Relaxed point defects in La2Hf2O5S2 (I4/mmm)

Each is one defect in a periodic cell, named by the atoms that it adds and removes. Nearby atoms may have rearranged, and its site needn't be the most stable one. Unless it was free, the lattice is the bulk crystal's, which may come from another functional.

La in place of one S atom (Hf18La19O45S17, charge +4, atomic moments summing to 0.5 μB), loosely relaxed in r2SCAN:
99
Lattice="12.083 0 0 0 12.083 0 6.0415 6.0415 12.0481" pbc="T T T"
O 3.912 3.913 0.048
O 8.167 3.914 0.048
O 3.913 8.169 0.048
O 8.168 8.168 0.047
Hf 12.081 12.083 1.81
Hf 12.082 4.047 1.872
Hf 12.082 8.037 1.873
Hf 4.044 12.084 1.872
Hf 8.035 12.084 1.873
Hf 4.043 4.045 1.953
Hf 8.037 4.046 1.953
Hf 4.043 8.039 1.952
Hf 8.037 8.04 1.953
O 4.029 2.009 2.425
O 8.051 2.009 2.423
O 12.083 1.997 2.415
O 2.007 4.032 2.425
O 10.074 4.032 2.422
O 12.083 6.042 2.433
O 2.007 8.053 2.424
O 10.074 8.053 2.424
O 4.03 10.076 2.422
O 8.051 10.076 2.424
O 12.082 10.087 2.415
O 1.995 12.085 2.414
O 6.04 12.084 2.433
O 10.084 12.084 2.415
O 6.04 4.03 2.456
O 4.028 6.042 2.455
O 8.052 6.043 2.455
O 6.04 8.054 2.455
La 2.088 2.09 3.886
La 9.995 2.09 3.883
La 2.088 9.997 3.883
La 9.995 9.997 3.883
La 6.041 6.044 4.1
La 10.094 6.043 4.09
La 14.073 6.043 4.091
La 6.041 10.094 4.09
La 6.041 14.075 4.091
S 12.082 3.926 4.885
S 4.006 4.008 4.889
S 8.076 4.008 4.887
S 4.006 8.077 4.887
S 8.076 8.076 4.889
S 12.083 8.157 4.886
S 3.926 12.083 4.884
S 8.158 12.084 4.886
La 12.08 12.085 5.922
S 6.041 6.041 7.083
S 10.095 6.04 7.089
S 14.069 6.041 7.09
S 6.04 10.097 7.09
S 10.262 10.264 7.095
S 13.902 10.262 7.094
S 10.26 13.906 7.095
S 13.903 13.904 7.096
S 6.04 14.071 7.091
La 4.034 4.035 7.902
La 8.049 4.032 7.901
La 4.03 8.049 7.902
La 8.048 8.049 7.9
La 4.033 12.083 7.95
La 12.084 4.033 7.95
La 12.08 8.048 7.951
La 8.047 12.082 7.951
La 12.083 12.083 8.83
O 8.055 6.041 9.512
O 16.108 6.042 9.514
O 6.04 8.056 9.512
O 10.043 8.051 9.518
O 14.118 8.051 9.518
O 8.05 10.044 9.518
O 16.112 10.044 9.518
O 8.05 14.119 9.519
O 16.113 14.12 9.518
O 6.041 16.109 9.514
O 10.044 16.113 9.518
O 14.119 16.113 9.519
O 12.081 6.04 9.57
O 6.04 12.082 9.57
O 12.082 9.991 9.852
O 9.991 12.082 9.853
O 14.174 12.082 9.852
O 12.082 14.174 9.852
Hf 6.041 6.041 10.023
Hf 10.058 6.04 10.067
Hf 14.105 6.04 10.068
Hf 6.04 10.058 10.068
Hf 6.04 14.105 10.068
Hf 9.984 9.984 10.205
Hf 14.179 9.984 10.205
Hf 9.984 14.179 10.205
Hf 14.18 14.179 10.205
O 6.038 6.042 11.952
O 10.057 6.042 11.998
O 14.105 6.041 11.999
O 6.041 10.059 11.998
O 6.04 14.106 11.999

Hf in place of one O atom (Hf19La18O44S18, charge +2), loosely relaxed in r2SCAN:
99
Lattice="12.083 0 0 0 12.083 0 6.0415 6.0415 12.0481" pbc="T T T"
O 4.052 0.015 0.014
O 8.439 0.426 0.031
O 11.711 0.501 0.009
O 11.712 3.527 0.011
O 8.44 3.597 0.03
O 4.051 4.011 0.012
O 4.022 8.055 0.027
O 8.102 8.055 0.028
O 12.063 8.053 0.016
Hf 10.312 2.011 0.62
Hf 4.042 4.023 1.933
Hf 4.021 8.056 1.95
Hf 8.086 8.056 1.949
Hf 12.065 8.056 1.937
Hf 4.042 12.09 1.935
Hf 8.014 4.008 1.953
Hf 12.143 4.016 1.992
Hf 8.013 12.103 1.955
Hf 12.144 12.093 1.989
O 10.094 3.52 2.157
O 10.095 12.587 2.159
O 11.994 5.999 2.348
O 11.992 10.113 2.347
O 2.015 3.934 2.352
O 6.047 4.085 2.394
O 8.176 6.003 2.37
O 6.063 8.058 2.442
O 8.175 10.109 2.372
O 6.046 12.026 2.394
O 2.015 12.181 2.354
O 4.095 2.015 2.478
O 7.912 2.014 2.488
O 3.997 6.04 2.455
O 1.985 8.057 2.455
O 10.079 8.058 2.523
O 3.995 10.073 2.456
La 6.036 6.053 4.11
La 14.112 6.064 4.131
La 6.031 10.06 4.113
La 14.113 10.051 4.132
La 6.025 14.097 4.147
La 10.071 6.125 4.199
La 10.069 9.988 4.198
La 2.099 14.103 4.172
La 10.017 14.097 4.23
S 12.056 4.025 4.718
S 12.06 12.088 4.719
S 8.071 4.074 4.833
S 8.071 12.038 4.835
S 4.034 4.062 4.915
S 4.039 8.053 4.918
S 8.021 8.056 4.925
S 12.119 8.057 4.923
S 4.034 12.054 4.915
S 6.072 6.017 7.198
S 10.085 6.021 7.185
S 14.083 6.006 7.164
S 6.072 10.093 7.196
S 10.088 10.089 7.184
S 14.082 10.101 7.165
S 6.068 14.098 7.18
S 10.102 14.097 7.186
S 14.072 14.099 7.179
La 4.024 8.054 7.896
La 4.03 4.02 7.975
La 8.075 4.018 8
La 12.097 4.027 8.031
La 8.075 8.056 7.974
La 12.097 8.053 7.977
La 4.032 12.088 7.976
La 8.075 12.091 7.998
La 12.099 12.084 8.03
O 16.119 6.069 9.586
O 6.025 8.055 9.565
O 10.083 8.054 9.6
O 14.123 8.054 9.553
O 16.12 10.041 9.587
O 10.084 12.078 9.634
O 8.062 14.096 9.631
O 16.121 14.096 9.599
O 10.083 16.114 9.636
O 8.048 6.057 9.689
O 12.12 6.052 9.69
O 8.048 10.054 9.688
O 12.12 10.057 9.69
O 6.039 12.058 9.696
O 14.121 12.056 9.7
O 12.102 14.096 9.652
O 6.04 16.134 9.701
O 14.121 16.135 9.701
Hf 10.085 6.05 10.143
Hf 6.033 6.068 10.105
Hf 6.033 10.039 10.108
Hf 14.138 10.029 10.149
Hf 10.086 10.059 10.141
Hf 6.045 14.096 10.142
Hf 14.138 6.079 10.15
Hf 10.078 14.096 10.154
Hf 14.12 14.096 10.156

Hf in place of one O atom (Hf19La18O44S18, charge +4), loosely relaxed in r2SCAN:
99
Lattice="12.083 0 0 0 12.083 0 6.0415 6.0415 12.0481" pbc="T T T"
O 4.047 0.01 0.014
O 8.516 0.498 0.036
O 11.673 0.528 0.037
O 8.517 3.527 0.036
O 11.673 3.498 0.037
O 4.045 4.015 0.013
O 4.026 8.056 0.033
O 8.103 8.057 0.031
O 12.064 8.057 0.028
Hf 10.156 2.013 0.694
Hf 4.029 4.026 1.925
Hf 4.02 8.056 1.946
Hf 8.084 8.056 1.944
Hf 12.064 8.056 1.941
Hf 4.03 12.084 1.926
Hf 12.142 12.053 1.95
Hf 7.99 4.024 1.953
Hf 12.141 4.059 1.95
Hf 7.99 12.086 1.953
O 10.08 3.52 2.171
O 10.08 12.587 2.172
O 2.001 3.963 2.349
O 2.001 12.148 2.349
O 7.923 2.013 2.412
O 6.037 4.079 2.385
O 8.166 6.006 2.371
O 11.989 6.008 2.374
O 8.167 10.104 2.373
O 11.987 10.103 2.376
O 6.037 12.03 2.386
O 4.073 2.014 2.478
O 3.997 6.041 2.471
O 1.985 8.056 2.473
O 6.062 8.055 2.462
O 10.077 8.055 2.535
O 3.997 10.07 2.471
La 6.023 6.059 4.098
La 14.124 6.059 4.115
La 6.022 10.05 4.099
La 14.126 10.053 4.117
La 2.098 14.099 4.142
La 6.02 14.096 4.106
La 10.072 6.119 4.178
La 10.069 9.991 4.177
La 10.036 14.097 4.24
S 12.064 3.993 4.69
S 12.064 12.118 4.69
S 8.09 4.063 4.773
S 8.09 12.049 4.776
S 4.038 4.045 4.905
S 4.03 8.055 4.922
S 8.037 8.054 4.921
S 12.114 8.057 4.924
S 4.037 12.066 4.906
S 6.078 6.013 7.183
S 10.091 6.019 7.171
S 14.083 6.006 7.165
S 6.077 10.098 7.183
S 10.091 10.093 7.171
S 14.082 10.105 7.166
S 6.08 14.099 7.162
S 10.093 14.097 7.179
S 14.082 14.097 7.168
La 4.036 8.056 7.903
La 4.043 4.022 7.991
La 8.075 8.056 7.989
La 12.097 8.054 7.995
La 4.045 12.09 7.992
La 8.071 12.088 8.033
La 8.072 16.107 8.035
La 12.103 12.087 8.054
La 12.102 16.105 8.054
O 16.127 6.078 9.588
O 6.034 8.056 9.559
O 10.085 8.055 9.595
O 14.138 8.055 9.557
O 16.127 10.034 9.587
O 10.086 12.078 9.634
O 8.063 14.097 9.637
O 12.107 14.096 9.649
O 16.128 14.097 9.597
O 10.087 16.115 9.635
O 8.046 6.059 9.695
O 12.13 6.057 9.704
O 8.045 10.052 9.695
O 12.129 10.053 9.703
O 6.043 12.053 9.711
O 14.131 12.053 9.711
O 6.043 16.141 9.711
O 14.131 16.14 9.71
Hf 6.03 6.081 10.126
Hf 10.087 6.052 10.142
Hf 14.148 6.082 10.147
Hf 6.03 10.029 10.127
Hf 14.148 10.028 10.147
Hf 10.087 10.058 10.142
Hf 6.046 14.097 10.152
Hf 10.082 14.096 10.159
Hf 14.128 14.097 10.159

Hf in place of one O atom (Hf19La18O44S18, charge +6), loosely relaxed in r2SCAN:
99
Lattice="12.083 0 0 0 12.083 0 6.0415 6.0415 12.0481" pbc="T T T"
O 4.034 0.025 0.023
O 11.681 0.581 0.03
O 11.681 3.448 0.032
O 4.032 4.001 0.024
O 4.008 8.056 0.044
O 8.125 8.056 0.046
O 12.068 8.056 0.008
O 8.525 0.533 0.057
O 8.525 3.493 0.059
Hf 10.061 2.014 0.54
Hf 4.017 4.014 1.927
Hf 12.13 4.177 1.919
Hf 4.011 8.055 1.948
Hf 12.071 8.056 1.907
Hf 12.13 11.935 1.917
Hf 4.016 12.095 1.924
Hf 7.982 4.016 1.992
Hf 8.097 8.054 1.95
Hf 7.984 12.091 1.989
O 10.205 3.357 2.132
O 10.205 12.754 2.131
O 1.955 3.856 2.304
O 11.984 6.035 2.292
O 11.981 10.076 2.291
O 1.956 12.255 2.304
O 6.048 4.087 2.351
O 8.211 5.992 2.378
O 8.212 10.117 2.378
O 6.048 12.021 2.356
O 4.09 2.012 2.526
O 7.936 2.011 2.484
O 3.962 6.028 2.482
O 1.977 8.056 2.489
O 6.062 8.052 2.465
O 3.962 10.082 2.482
O 10.091 8.054 2.561
La 6.012 6.067 4.099
La 6.012 10.026 4.098
La 6.009 14.091 4.137
La 14.153 6.083 4.161
La 10.05 6.151 4.226
La 10.05 9.954 4.226
La 14.152 10.028 4.159
La 2.178 14.099 4.232
La 9.941 14.098 4.305
S 12.052 3.942 4.554
S 12.052 12.169 4.551
S 8.078 4.088 4.761
S 8.075 12.019 4.762
S 4.044 4.061 4.911
S 4.031 8.053 4.935
S 8.023 8.052 4.93
S 12.123 8.054 4.914
S 4.048 12.046 4.911
S 6.074 6.011 7.184
S 10.106 6.011 7.159
S 14.073 6.002 7.172
S 6.074 10.104 7.182
S 10.107 10.102 7.159
S 14.072 10.112 7.173
S 6.081 14.096 7.154
S 10.097 14.098 7.179
S 14.075 14.097 7.164
La 4.035 8.061 7.913
La 4.041 4.027 8.004
La 8.081 8.058 7.987
La 12.095 8.055 8.007
La 4.041 12.088 8.008
La 8.073 12.085 8.05
La 8.075 16.111 8.049
La 12.1 12.092 8.095
La 12.102 16.104 8.096
O 6.035 8.057 9.545
O 16.122 6.093 9.612
O 10.088 8.056 9.588
O 14.137 8.057 9.579
O 16.122 10.023 9.613
O 10.087 12.077 9.642
O 8.064 14.098 9.629
O 16.124 14.099 9.589
O 10.087 16.117 9.642
O 8.05 6.062 9.685
O 12.127 6.056 9.709
O 8.049 10.051 9.687
O 12.126 10.056 9.71
O 6.04 12.049 9.707
O 14.128 12.053 9.722
O 12.108 14.097 9.662
O 6.04 16.146 9.707
O 14.13 16.141 9.722
Hf 6.039 6.089 10.115
Hf 14.139 6.079 10.149
Hf 6.039 10.024 10.117
Hf 6.046 14.098 10.134
Hf 10.084 6.056 10.152
Hf 14.137 10.034 10.151
Hf 10.083 10.055 10.153
Hf 10.075 14.097 10.172
Hf 14.133 14.098 10.175

Hf in place of one O atom (Hf19La18O44S18, charge -2), loosely relaxed in r2SCAN:
99
Lattice="12.083 0 0 0 12.083 0 6.0415 6.0415 12.0481" pbc="T T T"
O 4.061 0.017 0.004
O 11.909 0.162 0.028
O 11.899 3.854 0.033
O 4.06 4.009 0.006
O 4.033 8.055 0.015
O 12.088 8.058 0.014
Hf 10.333 2.025 1.252
Hf 4.082 4.015 1.939
Hf 8.079 4.059 1.906
Hf 4.046 8.057 1.945
Hf 8.074 8.059 1.933
Hf 12.095 8.056 1.95
Hf 4.085 12.097 1.938
Hf 8.081 12.059 1.902
Hf 12.188 4.06 1.979
Hf 12.191 12.049 1.971
O 8.224 2.017 2.336
O 10.101 3.999 2.342
O 10.109 12.127 2.336
O 2.078 3.944 2.431
O 6.076 4.007 2.445
O 4.043 6.033 2.436
O 8.082 6.06 2.438
O 6.056 8.059 2.441
O 10.081 8.058 2.432
O 4.043 10.08 2.435
O 8.09 10.058 2.436
O 6.079 12.108 2.442
O 2.078 12.165 2.43
O 4.111 2.014 2.464
O 12.084 6.077 2.464
O 2.038 8.057 2.454
O 12.086 10.038 2.465
La 6.072 6.048 4.122
La 10.096 6.034 4.081
La 14.129 6.057 4.134
La 6.072 10.064 4.119
La 10.097 10.079 4.084
La 14.128 10.057 4.136
La 6.067 14.098 4.128
La 2.109 14.098 4.183
La 10.035 14.098 4.303
S 12.123 4.003 4.837
S 12.122 12.109 4.836
S 4.066 4.044 4.918
S 8.054 4.047 4.91
S 4.053 8.055 4.904
S 8.083 8.058 4.902
S 12.094 8.055 4.913
S 4.068 12.068 4.918
S 8.056 12.065 4.91
S 6.046 6.034 7.145
S 10.055 6.026 7.149
S 14.086 6.031 7.137
S 6.046 10.076 7.145
S 14.086 10.079 7.138
S 10.054 10.084 7.151
S 6.049 14.097 7.174
S 10.06 14.096 7.249
S 14.091 14.096 7.162
La 4.03 4.026 7.941
La 12.072 4.027 7.942
La 4.022 8.054 7.904
La 8.04 8.056 7.932
La 12.062 8.055 7.919
La 4.031 12.079 7.944
La 12.073 12.079 7.945
La 8.033 4.039 7.979
La 8.033 12.072 7.982
O 6.041 8.053 9.54
O 12.068 6.036 9.593
O 16.095 6.036 9.575
O 10.063 8.054 9.603
O 14.071 8.053 9.578
O 12.068 10.071 9.599
O 16.094 10.074 9.575
O 10.056 12.075 9.644
O 14.084 12.084 9.605
O 8.041 14.096 9.647
O 12.078 14.096 9.631
O 16.105 14.095 9.619
O 10.055 16.116 9.643
O 14.085 16.106 9.602
O 8.032 6.049 9.664
O 8.031 10.059 9.667
O 6.023 12.065 9.662
O 6.023 16.124 9.658
Hf 10.057 6.045 10.121
Hf 14.081 6.042 10.08
Hf 5.996 6.073 10.14
Hf 5.995 10.031 10.146
Hf 10.056 10.062 10.123
Hf 14.082 10.063 10.081
Hf 6.03 14.095 10.137
Hf 10.064 14.096 10.127
Hf 14.093 14.095 10.116
O 14.083 6.027 12.007
O 14.099 10.072 12.009
O 14.105 14.098 12.046

Hf in place of one O atom (Hf19La18O44S18, charge -4), loosely relaxed in r2SCAN:
99
Lattice="12.083 0 0 0 12.083 0 6.0415 6.0415 12.0481" pbc="T T T"
O 4.044 0.038 0.009
O 12.016 0.098 0.019
O 12.005 3.912 0.023
O 4.04 3.986 0.011
O 0.018 8.054 0.011
O 4.047 8.056 0.022
O 8.126 8.057 0.011
Hf 10.121 2.026 1.045
Hf 8.013 4.078 1.702
Hf 8.018 12.043 1.709
Hf 4.074 4.009 1.945
Hf 8.089 8.059 1.938
Hf 4.076 12.105 1.944
Hf 12.148 3.963 1.997
Hf 4.059 8.058 1.957
Hf 12.097 8.056 1.952
Hf 12.151 12.147 1.991
O 10.068 3.927 2.264
O 10.075 12.209 2.258
O 8.185 2.018 2.351
O 2.064 3.94 2.434
O 4.052 6.031 2.422
O 12.079 6.042 2.431
O 2.039 8.058 2.435
O 6.075 8.061 2.434
O 10.092 8.054 2.437
O 4.051 10.084 2.424
O 12.074 10.073 2.432
O 2.063 12.174 2.43
O 4.091 2.015 2.457
O 6.068 3.977 2.465
O 8.124 6.051 2.472
O 8.133 10.067 2.472
O 6.07 12.138 2.461
La 6.095 6.023 4.125
La 10.078 6.016 4.078
La 14.106 6.037 4.103
La 6.094 10.088 4.123
La 10.08 10.094 4.079
La 14.111 10.077 4.106
La 6.103 14.098 4.092
La 14.183 14.096 4.195
La 10.005 14.098 4.297
S 12.095 3.993 4.831
S 12.093 12.119 4.829
S 4.072 4.052 4.913
S 4.059 8.054 4.88
S 8.085 8.057 4.92
S 12.091 8.055 4.881
S 4.073 12.06 4.911
S 8.066 4.043 4.981
S 8.067 12.068 4.978
S 14.114 6.041 7.064
S 14.112 10.069 7.058
S 10.091 6.029 7.164
S 6.054 6.051 7.152
S 6.055 10.061 7.153
S 10.093 10.079 7.166
S 6.066 14.094 7.184
S 10.112 14.094 7.246
S 14.1 14.096 7.165
La 4 8.056 7.945
La 8.07 8.057 7.948
La 4.024 4.049 7.959
La 8.059 4.043 7.977
La 12.147 4.069 7.995
La 12.137 8.054 7.961
La 12.151 12.037 8.002
La 4.024 12.056 7.962
La 8.061 12.064 7.979
O 14.047 8.052 9.546
O 8.064 6.045 9.646
O 16.107 6.007 9.583
O 12.116 6.071 9.615
O 6.064 8.052 9.551
O 10.075 8.053 9.618
O 12.116 10.032 9.617
O 8.062 10.062 9.65
O 16.107 10.101 9.582
O 14.15 12.071 9.595
O 16.137 14.097 9.628
O 14.144 16.12 9.588
O 6.056 12.07 9.657
O 10.101 12.073 9.659
O 8.079 14.094 9.651
O 12.116 14.096 9.655
O 6.059 16.119 9.652
O 10.099 16.116 9.654
Hf 10.103 6.05 10.124
Hf 6.017 6.068 10.135
Hf 6.015 10.035 10.14
Hf 10.104 10.056 10.127
Hf 6.059 14.094 10.126
Hf 10.101 14.095 10.131
Hf 14.13 14.094 10.13
Hf 14.135 6.09 10.314
Hf 14.142 10.007 10.329
O 13.486 10.757 12.016
O 13.507 17.446 12.019

Hf in place of one O atom (Hf19La18O44S18, charge +3, atomic moments summing to 0.6 μB), loosely relaxed in r2SCAN:
99
Lattice="12.083 0 0 0 12.083 0 6.0415 6.0415 12.0481" pbc="T T T"
O 4.048 0.013 0.013
O 8.495 0.478 0.034
O 11.687 0.514 0.019
O 8.495 3.547 0.033
O 11.688 3.512 0.021
O 4.047 4.012 0.012
O 4.024 8.056 0.029
O 8.103 8.057 0.03
O 12.063 8.056 0.023
Hf 10.202 2.013 0.65
Hf 4.033 4.024 1.929
Hf 4.02 8.056 1.948
Hf 8.086 8.056 1.947
Hf 12.064 8.056 1.94
Hf 4.034 12.088 1.93
Hf 8.002 4.015 1.955
Hf 12.138 4.031 1.965
Hf 8.001 12.095 1.956
Hf 12.139 12.08 1.964
O 10.086 3.517 2.165
O 10.087 12.591 2.167
O 2.006 3.95 2.348
O 2.006 12.163 2.349
O 7.918 2.013 2.448
O 6.042 4.081 2.387
O 8.172 6.003 2.367
O 11.99 6 2.362
O 8.171 10.107 2.37
O 11.988 10.113 2.363
O 6.041 12.029 2.388
O 4.082 2.014 2.479
O 3.997 6.041 2.464
O 1.984 8.057 2.465
O 6.062 8.056 2.453
O 10.078 8.056 2.532
O 3.997 10.071 2.464
La 6.028 6.057 4.101
La 14.117 6.059 4.122
La 6.024 10.054 4.105
La 14.119 10.055 4.122
La 6.019 14.097 4.128
La 10.074 6.12 4.187
La 10.07 9.991 4.188
La 2.091 14.101 4.152
La 10.04 14.098 4.231
S 12.061 4.022 4.717
S 12.064 12.09 4.717
S 8.079 4.069 4.801
S 8.079 12.043 4.804
S 4.036 4.058 4.91
S 4.034 8.053 4.921
S 8.026 8.054 4.923
S 12.118 8.056 4.926
S 4.035 12.056 4.911
S 6.075 6.013 7.187
S 10.088 6.02 7.18
S 14.084 6.006 7.168
S 6.075 10.097 7.187
S 10.089 10.091 7.18
S 14.084 10.103 7.17
S 6.076 14.099 7.171
S 10.097 14.097 7.182
S 14.078 14.097 7.176
La 4.032 8.055 7.899
La 4.038 4.021 7.986
La 8.074 4.022 8.019
La 8.074 8.055 7.982
La 12.097 8.053 7.991
La 4.039 12.089 7.987
La 8.072 12.09 8.018
La 12.101 12.086 8.04
La 12.101 16.106 8.041
O 16.124 6.076 9.586
O 6.031 8.055 9.557
O 10.085 8.054 9.597
O 14.134 8.054 9.557
O 16.124 10.035 9.586
O 10.086 12.078 9.632
O 8.063 14.097 9.633
O 12.106 14.096 9.648
O 16.126 14.097 9.598
O 10.086 16.115 9.633
O 8.047 6.058 9.69
O 12.126 6.055 9.699
O 8.046 10.053 9.69
O 12.126 10.054 9.698
O 6.042 12.055 9.702
O 14.128 12.054 9.707
O 6.042 16.138 9.703
O 14.128 16.138 9.707
Hf 6.032 6.076 10.119
Hf 10.086 6.051 10.143
Hf 6.032 10.033 10.12
Hf 10.087 10.059 10.142
Hf 6.046 14.097 10.149
Hf 14.145 6.081 10.152
Hf 14.144 10.028 10.151
Hf 10.081 14.096 10.156
Hf 14.125 14.097 10.158

Hf in place of one O atom (Hf19La18O44S18, charge +5, atomic moments summing to 0.5 μB), relaxed in r2SCAN:
99
Lattice="12.083 0 0 0 12.083 0 6.0415 6.0415 12.0481" pbc="T T T"
O 4.043 0.015 0.017
O 8.525 0.528 0.046
O 11.667 0.555 0.038
O 8.525 3.497 0.045
O 11.667 3.472 0.038
O 4.04 4.009 0.017
O 4.022 8.056 0.037
O 8.115 8.057 0.038
O 12.063 8.056 0.019
Hf 10.092 2.013 0.603
Hf 4.028 4.025 1.924
Hf 12.137 4.107 1.945
Hf 4.021 8.056 1.946
Hf 8.093 8.056 1.947
Hf 12.069 8.056 1.925
Hf 12.137 12.005 1.944
Hf 4.029 12.086 1.924
Hf 7.993 4.019 1.977
Hf 7.993 12.091 1.977
O 10.129 3.428 2.15
O 10.128 12.682 2.15
O 1.99 3.94 2.339
O 11.987 6.013 2.327
O 11.985 10.099 2.327
O 1.99 12.172 2.338
O 6.045 4.083 2.371
O 8.194 6 2.377
O 8.194 10.111 2.379
O 6.046 12.027 2.373
O 4.076 2.014 2.494
O 7.921 2.013 2.451
O 3.99 6.039 2.478
O 1.984 8.057 2.479
O 6.067 8.055 2.467
O 3.99 10.073 2.479
O 10.086 8.055 2.553
La 6.017 6.063 4.098
La 14.142 6.068 4.131
La 6.017 10.046 4.101
La 14.141 10.047 4.131
La 6.006 14.097 4.118
La 10.065 6.134 4.205
La 10.064 9.976 4.206
La 2.126 14.099 4.167
La 9.992 14.096 4.277
S 12.053 3.975 4.632
S 12.052 12.137 4.63
S 8.085 4.074 4.765
S 8.085 12.037 4.768
S 4.039 4.052 4.907
S 4.032 8.056 4.928
S 8.031 8.054 4.928
S 12.122 8.056 4.916
S 4.039 12.06 4.907
S 6.076 6.012 7.184
S 10.096 6.015 7.166
S 14.079 6.003 7.169
S 6.076 10.099 7.183
S 10.096 10.095 7.167
S 14.078 10.107 7.17
S 6.082 14.099 7.157
S 10.093 14.097 7.18
S 14.075 14.096 7.159
La 4.036 8.057 7.903
La 4.041 4.021 7.995
La 8.077 8.055 7.991
La 12.095 8.053 7.999
La 4.042 12.091 7.995
La 8.07 12.088 8.042
La 8.072 16.107 8.045
La 12.102 12.089 8.076
La 12.103 16.102 8.073
O 16.124 6.085 9.598
O 6.032 8.056 9.553
O 10.086 8.054 9.592
O 14.138 8.055 9.564
O 16.124 10.028 9.597
O 10.086 12.077 9.637
O 8.063 14.097 9.635
O 16.125 14.097 9.591
O 10.087 16.115 9.637
O 8.046 6.059 9.692
O 12.128 6.055 9.704
O 8.046 10.051 9.692
O 12.128 10.053 9.705
O 6.04 12.051 9.707
O 14.129 12.052 9.717
O 12.108 14.096 9.654
O 6.04 16.143 9.708
O 14.13 16.14 9.715
Hf 6.032 6.084 10.122
Hf 10.086 6.053 10.146
Hf 14.144 6.081 10.145
Hf 6.032 10.026 10.123
Hf 14.143 10.029 10.145
Hf 10.085 10.056 10.146
Hf 6.045 14.097 10.144
Hf 10.079 14.096 10.165
Hf 14.13 14.097 10.167

Hf in place of one S atom (Hf19La18O45S17, charge +2, atomic moments summing to 1.1 μB), loosely relaxed in r2SCAN:
99
Lattice="12.083 0 0 0 12.083 0 6.0415 6.0415 12.0481" pbc="T T T"
O 3.909 3.91 0.058
O 8.172 3.91 0.057
O 3.91 8.172 0.057
O 8.172 8.172 0.056
Hf 12.082 4.035 1.871
Hf 12.082 8.05 1.871
Hf 4.033 12.084 1.872
Hf 8.048 12.084 1.871
Hf 12.082 12.084 1.85
Hf 4.018 4.021 1.98
Hf 8.061 4.021 1.978
Hf 4.019 8.064 1.979
Hf 8.062 8.064 1.978
O 4.03 1.997 2.428
O 8.05 1.997 2.43
O 12.083 2.006 2.396
O 1.995 4.032 2.428
O 10.085 4.031 2.428
O 12.082 6.042 2.394
O 1.996 8.052 2.43
O 10.085 8.052 2.428
O 4.03 10.087 2.429
O 8.051 10.087 2.428
O 12.082 10.079 2.396
O 2.004 12.084 2.396
O 6.041 12.084 2.394
O 10.076 12.084 2.397
O 6.04 4.029 2.451
O 4.027 6.043 2.452
O 8.053 6.042 2.451
O 6.04 8.055 2.452
La 2.015 2.016 3.98
La 10.068 2.015 3.977
La 2.013 10.068 3.977
La 10.068 10.069 3.979
La 6.041 6.042 4.075
La 10.098 6.041 4.07
La 14.068 6.041 4.071
La 6.04 10.1 4.07
La 6.039 14.069 4.071
S 4.007 4.009 4.893
S 8.075 4.007 4.894
S 12.081 4.012 4.891
S 4.006 8.076 4.895
S 8.075 8.077 4.892
S 12.082 8.071 4.891
S 4.01 12.082 4.891
S 8.071 12.084 4.891
Hf 12.081 12.086 6.062
S 10.309 10.311 7.038
S 13.852 10.311 7.036
S 10.306 13.857 7.036
S 13.853 13.854 7.037
S 6.039 6.042 7.089
S 10.085 6.042 7.107
S 14.079 6.042 7.106
S 6.041 10.087 7.106
S 6.042 14.079 7.106
La 4.033 4.032 7.893
La 8.048 4.032 7.893
La 12.083 4.017 7.922
La 4.031 8.05 7.894
La 8.047 8.048 7.893
La 12.083 8.065 7.922
La 4.016 12.083 7.921
La 8.064 12.083 7.922
La 12.082 12.083 8.753
O 8.053 6.041 9.522
O 16.111 6.041 9.522
O 6.04 8.053 9.522
O 10.047 8.062 9.511
O 14.117 8.061 9.511
O 8.061 10.047 9.511
O 16.103 10.048 9.51
O 8.061 14.118 9.51
O 16.103 14.118 9.511
O 6.041 16.112 9.522
O 10.047 16.104 9.51
O 14.117 16.104 9.511
O 12.082 6.041 9.563
O 6.041 12.082 9.562
O 12.082 9.994 9.855
O 9.994 12.083 9.855
O 14.17 12.082 9.855
O 12.081 14.171 9.855
Hf 6.041 6.041 10.049
Hf 10.063 6.041 10.056
Hf 14.101 6.041 10.055
Hf 6.041 10.064 10.055
Hf 6.041 14.101 10.055
Hf 9.997 9.998 10.217
Hf 14.167 9.998 10.216
Hf 9.998 14.167 10.216
Hf 14.167 14.167 10.214
O 6.037 6.044 11.973
O 10.057 6.041 11.983
O 14.106 6.042 11.982
O 6.04 10.059 11.982
O 6.04 14.108 11.982
